Relaxed crystal structures

KPt4Si4 (I4/m), relaxed in r2SCAN:
{"group": "I4/m", "cell": {"a": 8.412, "c": 4.601}, "sites": [["K", "2b", 0, 0, 0.5], ["Pt", "8h", 0.3194, 0.1684, 0], ["Si", "8h", 0.1131, 0.3852, 0]]}

KZn2As4 (I4/mmm), relaxed in r2SCAN:
{"group": "I4/mmm", "cell": {"a": 6.912, "c": 7.302}, "sites": [["K", "2a", 0, 0, 0], ["Zn", "4d", 0, 0.5, 0.25], ["As", "8j", 0.2405, 0.5, 0]]}

KCu2As4 (I4/mmm), relaxed in r2SCAN:
{"group": "I4/mmm", "cell": {"a": 7.081, "c": 6.226}, "sites": [["K", "2a", 0, 0, 0], ["Cu", "4d", 0, 0.5, 0.25], ["As", "8j", 0.2552, 0.5, 0]]}

KCuZnAs4 (I-4m2), relaxed in r2SCAN:
{"group": "I-4m2", "cell": {"a": 6.95, "c": 6.86}, "sites": [["K", "2a", 0, 0, 0], ["Cu", "2c", 0, 0.5, 0.25], ["Zn", "2d", 0, 0.5, 0.75], ["As", "8i", 0.2528, 0, 0.511]]}

KCu2As4 (Fddd), relaxed in r2SCAN:
{"group": "Fddd", "origin": 2, "cell": {"a": 5.715, "b": 20.189, "c": 10.55}, "sites": [["K", "8a", 0.125, 0.125, 0.125], ["Cu", "16f", 0.125, 0.5046, 0.125], ["As", "32h", 0.1871, 0.0668, 0.4331]]}

KNi5As3 (Cmcm), relaxed in r2SCAN:
{"group": "Cmcm", "cell": {"a": 3.691, "b": 12.241, "c": 11.925}, "sites": [["K", "4c", 0, 0.1651, 0.25], ["As", "4c", 0, 0.8884, 0.25], ["As", "8f", 0, 0.6209, 0.0411], ["Ni", "4a", 0, 0, 0], ["Ni", "8f", 0, 0.4492, 0.1428], ["Ni", "8f", 0, 0.8072, 0.0638]]}

KNi2As4 (I4/mmm), relaxed in PBE:
{"group": "I4/mmm", "cell": {"a": 7.159, "c": 5.865}, "sites": [["K", "2a", 0, 0, 0], ["Ni", "4d", 0, 0.5, 0.25], ["As", "8j", 0.2496, 0.5, 0]]}

KNi5Ge3 (Cmcm), relaxed in r2SCAN:
{"group": "Cmcm", "cell": {"a": 3.717, "b": 12.217, "c": 11.938}, "sites": [["K", "4c", 0, 0.1731, 0.25], ["Ge", "4c", 0, 0.9024, 0.25], ["Ge", "8f", 0, 0.6204, 0.0425], ["Ni", "4a", 0, 0, 0], ["Ni", "8f", 0, 0.4467, 0.141], ["Ni", "8f", 0, 0.8087, 0.0601]]}

KPt5Si3 (Cmcm), relaxed in r2SCAN:
{"group": "Cmcm", "cell": {"a": 3.942, "b": 12.654, "c": 12.636}, "sites": [["K", "4c", 0, 0.1588, 0.25], ["Si", "4c", 0, 0.8899, 0.25], ["Si", "8f", 0, 0.6153, 0.0395], ["Pt", "4a", 0, 0, 0], ["Pt", "8f", 0, 0.4448, 0.1427], ["Pt", "8f", 0, 0.7949, 0.0703]]}

KAu2As4 (I4/mmm), relaxed in r2SCAN:
{"group": "I4/mmm", "cell": {"a": 6.985, "c": 7.442}, "sites": [["K", "2a", 0, 0, 0], ["Au", "4d", 0, 0.5, 0.25], ["As", "8j", 0.2511, 0.5, 0]]}

KCuAgAs4 (F222), relaxed in r2SCAN:
{"group": "F222", "cell": {"a": 5.84, "b": 20.711, "c": 10.85}, "sites": [["K", "4a", 0, 0, 0], ["K", "4d", 0.25, 0.25, 0.75], ["Cu", "8f", 0, 0.379, 0], ["Ag", "8i", 0.25, 0.3703, 0.25], ["As", "16k", 0.079, 0.9454, 0.3177], ["As", "16k", 0.6913, 0.8065, 0.4533]]}

KNiPt4Si3 (Cmcm), relaxed in r2SCAN:
{"group": "Cmcm", "cell": {"a": 3.843, "b": 12.499, "c": 12.571}, "sites": [["K", "4c", 0, 0.167, 0.25], ["Si", "4c", 0, 0.9002, 0.25], ["Si", "8f", 0, 0.6158, 0.0378], ["Ni", "4a", 0, 0, 0], ["Pt", "8f", 0, 0.4531, 0.1404], ["Pt", "8f", 0, 0.8025, 0.0653]]}
